Relaxed crystal structures

LiIrF4 (P2/c), no spin, relaxed in r2SCAN:
{"group": "P2/c", "cell": {"a": 4.398, "b": 5.747, "c": 5.298, "beta": 91.77}, "sites": [["Ir", "2e", 0, 0.1409, 0.25], ["Li", "2f", 0.5, 0.6087, 0.25], ["F", "4g", 0.2387, 0.8786, 0.4286], ["F", "4g", 0.2575, 0.3796, 0.422]]}

Li2AgF4 (Aea2), relaxed in r2SCAN:
{"group": "Aea2", "cell": {"a": 5.62, "b": 11.366, "c": 5.571}, "sites": [["Li", "8b", 0.1647, 0.2286, 0], ["Ag", "4a", 0, 0, 0.2402], ["F", "8b", 0.1001, 0.2879, 0.6971], ["F", "8b", 0.2473, 0.0614, 0.9867]]}

LiReF5 (P-1), relaxed in r2SCAN:
{"group": "P-1", "cell": {"a": 6.988, "b": 5.055, "c": 5.5, "alpha": 94.53, "beta": 109.31, "gamma": 64.29}, "sites": [["Re", "2i", 0.3215, 0.0991, 0.3181], ["Li", "2i", 0.2656, 0.5926, 0.8124], ["F", "2i", 0.6126, 0.1266, 0.349], ["F", "2i", 0.4072, 0.7348, 0.1387], ["F", "2i", 0.0375, 0.099, 0.2538], ["F", "2i", 0.2089, 0.4696, 0.466], ["F", "2i", 0.2281, 0.3096, 0.9972]]}
